Relaxed surfaces of Mg2ZnAs2 (I41/acd)

Miller indices refer to the conventional cell with roughly a = 12.1 Å, c = 24.3 Å. A slab's termination, or an adsorbate's site, needn't be the most stable one. Unless it was free, the lattice is the bulk crystal's, which may come from another functional.

A (110) slab (64 As, 64 Mg and 32 Zn atoms), relaxed in r2SCAN:
160
Lattice="14.8479 0 0 -4.8799 14.0231 0 0 0 31.9601" pbc="T T F"
As 7.438 5.384 7.307
As 9.954 8.639 7.307
As 4.854 1.787 7.381
Mg 9.953 6.079 7.4
Mg 7.439 7.944 7.4
As -2.31 12.236 7.381
Mg 2.435 0.87 7.504
Mg 0.109 13.153 7.504
Zn 5.357 4.147 7.61
Zn -2.813 9.876 7.61
As 3.64 5.521 8.935
As -1.096 8.502 8.935
Mg 6.375 0.998 9.471
As 1.166 1.694 9.53
Mg 8.537 4.361 9.481
As 11.21 5.192 9.486
As 6.182 8.831 9.486
Mg 8.855 9.662 9.481
As 1.378 12.329 9.53
Mg -3.831 13.025 9.471
Mg 3.567 2.886 9.611
Mg 6.113 6.068 9.638
Mg 11.279 7.955 9.638
Mg -1.023 11.137 9.611
As 8.795 1.873 9.657
As 8.597 12.15 9.657
Zn -1.411 6.172 9.826
Zn 3.955 7.851 9.826
Zn 10.98 2.892 10.188
Zn 6.412 11.131 10.188
Zn -0.204 2.798 11.225
Zn 2.748 11.226 11.225
Mg 2.635 5.814 11.362
Mg -0.091 8.209 11.362
As 0.077 5.277 11.538
As 2.467 8.746 11.538
Mg 2.411 0.753 11.639
As 4.975 1.906 11.65
As -2.431 12.117 11.65
Mg 0.133 13.27 11.639
Mg 9.776 0.755 11.697
Mg 7.616 13.268 11.697
As 12.396 1.829 11.815
Zn 7.412 2.698 11.812
As 7.442 5.282 11.76
As 9.95 8.741 11.76
Zn 9.98 11.325 11.812
As 4.996 12.194 11.815
Mg 9.977 6.011 11.856
Mg 7.415 8.012 11.856
As 1.395 1.877 13.633
As 1.149 12.146 13.633
Mg -1.169 6.159 13.703
Mg 3.713 7.864 13.703
Zn 3.97 2.683 13.774
Mg 11.07 2.877 13.838
As 3.745 5.222 13.765
As -1.201 8.801 13.765
Mg 6.322 11.146 13.838
Zn -1.426 11.34 13.774
As 8.626 1.748 13.868
Mg 1.244 4.338 13.908
Zn 6.187 5.835 13.879
Zn 11.205 8.189 13.879
Mg 1.301 9.685 13.908
As 8.766 12.275 13.868
Mg 13.9 0.955 13.997
As 11.302 5.426 13.964
As 6.09 8.597 13.964
Mg 3.492 13.068 13.997
Zn 7.236 2.658 15.746
Zn 10.156 11.365 15.746
Mg 2.292 0.926 15.829
Mg 0.252 13.097 15.829
As 4.943 1.703 15.945
Mg 9.893 6.079 15.925
Mg 7.499 7.944 15.925
As -2.399 12.32 15.945
Mg 9.939 0.932 16.035
As 12.426 1.817 15.989
As 7.406 5.194 15.971
As 0.041 5.308 16.015
As 2.503 8.715 16.015
As 9.986 8.829 15.971
As 4.966 12.206 15.989
Mg 7.453 13.091 16.035
Mg 2.692 6.086 16.132
Mg -0.148 7.937 16.132
Zn 12.596 4.353 16.214
Zn 4.796 9.67 16.214
As 8.53 1.585 17.996
Mg 5.932 6.056 17.963
Mg 11.46 7.967 17.963
As 8.862 12.438 17.996
Zn 13.645 1.177 18.081
Mg 3.741 2.673 18.052
Mg 8.762 4.135 18.122
As 11.206 5.264 18.092
As 6.186 8.76 18.092
Mg 8.63 9.888 18.122
Mg -1.196 11.35 18.052
Zn 3.747 12.846 18.081
As 1.239 1.789 18.195
Zn 1.014 4.329 18.186
Zn 1.531 9.694 18.186
As 1.305 12.234 18.195
Mg 6.153 0.852 18.257
As 3.589 5.135 18.327
As -1.045 8.888 18.327
Mg -3.609 13.171 18.257
Mg 9.855 1 20.104
Zn 12.42 4.313 20.148
As 7.436 5.183 20.145
As 9.956 8.841 20.145
Zn 4.972 9.71 20.148
Mg 7.537 13.023 20.104
As 12.39 1.73 20.2
As 5.002 12.294 20.2
As 0.009 5.105 20.31
Mg 2.573 6.258 20.321
Mg 10.056 6.256 20.264
Mg -0.029 7.765 20.321
Mg 7.336 7.767 20.264
As 2.535 8.918 20.31
As 4.907 1.735 20.422
As -2.363 12.288 20.422
Mg 2.349 1.197 20.598
Mg 0.195 12.826 20.598
Zn 5.188 4.214 20.735
Zn -2.644 9.809 20.735
Zn 8.852 4.12 21.772
Zn 8.54 9.903 21.772
Zn 6.395 0.839 22.135
Zn -3.851 13.184 22.135
Mg 13.719 0.944 22.322
Mg 1.417 4.125 22.349
As 11.037 5.138 22.303
As 6.355 8.885 22.303
Mg 1.127 9.898 22.349
Mg 3.673 13.079 22.322
As 3.818 5.318 22.43
As -1.274 8.706 22.43
As 8.622 1.82 22.475
Mg 11.295 2.651 22.48
Mg -1.391 6.013 22.489
Mg 3.935 8.01 22.489
Mg 6.097 11.372 22.48
As 8.77 12.203 22.475
As 1.344 1.49 23.026
As 1.2 12.533 23.026
Zn -0.373 2.864 24.35
Zn 2.917 11.159 24.35
Mg 2.549 6.141 24.456
Mg -0.005 7.882 24.456
Mg 9.879 0.933 24.56
As 0.13 5.224 24.58
As 2.414 8.799 24.58
Mg 7.513 13.09 24.56
As 12.393 1.628 24.653
As 4.999 12.396 24.653
